Relaxed crystal structures

Tl2AgVS4 (Fddd), relaxed in r2SCAN+rVV10:
{"group": "Fddd", "origin": 2, "cell": {"a": 5.753, "b": 13.119, "c": 21.286}, "sites": [["Tl", "16g", 0.125, 0.125, 0.4444], ["Ag", "8a", 0.125, 0.125, 0.125], ["V", "8b", 0.125, 0.125, 0.625], ["S", "32h", 0.0754, 0.2761, 0.9359]]}

Tl2AgAsS4 (Fddd), relaxed in r2SCAN+rVV10:
{"group": "Fddd", "origin": 2, "cell": {"a": 6.371, "b": 12.24, "c": 21.299}, "sites": [["Tl", "16g", 0.125, 0.125, 0.4417], ["Ag", "8a", 0.125, 0.125, 0.125], ["As", "8b", 0.125, 0.125, 0.625], ["S", "32h", 0.0751, 0.2739, 0.9344]]}

K2AgVS4 (C2/c), no spin, relaxed in r2SCAN+rVV10:
{"group": "C2/c", "cell": {"a": 12.816, "b": 5.774, "c": 12.731, "beta": 120.5}, "sites": [["K", "8f", 0.1906, 0.0968, 0.1134], ["Ag", "4e", 0, 0.3757, 0.25], ["V", "4e", 0, 0.8779, 0.25], ["S", "8f", 0.0321, 0.326, 0.6265], ["S", "8f", 0.1634, 0.0807, 0.3591]]}

AgIn2VS4 (Fddd), no spin, relaxed in r2SCAN+rVV10:
{"group": "Fddd", "origin": 2, "cell": {"a": 5.726, "b": 13.474, "c": 20.577}, "sites": [["In", "16g", 0.125, 0.125, 0.4499], ["Ag", "8a", 0.125, 0.125, 0.125], ["V", "8b", 0.125, 0.125, 0.625], ["S", "32h", 0.0701, 0.2792, 0.9395]]}
